Relaxed structures from a DFT study of a free-standing 0.21 nm thick (110) film of RhAl (Pm-3m); 1 atomic layer

They can include metastable forms, forms that only their symmetry keeps from distorting, and reference structures, such as a clean host or a free molecule. Many lattices were held, and may come from another functional.

A film (1 Al and 1 Rh atoms), relaxed in PBEsol:
2
Lattice="2.9774 0 0 0 4.2107 0 0 0 15" pbc="T T F"
Rh 0 0 7.5
Al 1.489 2.105 7.5

A film (1 Al and 1 Rh atoms), relaxed in r2SCAN:
2
Lattice="2.9774 0 0 0 4.2107 0 0 0 15" pbc="T T F"
Rh 0 0 7.5
Al 1.489 2.105 7.5

A film (1 Al and 1 Rh atoms, net moment 0.6 μB), relaxed in r2SCAN:
2
Lattice="2.9774 0 0 0 4.2107 0 0 0 15" pbc="T T F"
Rh 0 0 7.5
Al 1.489 2.105 7.5
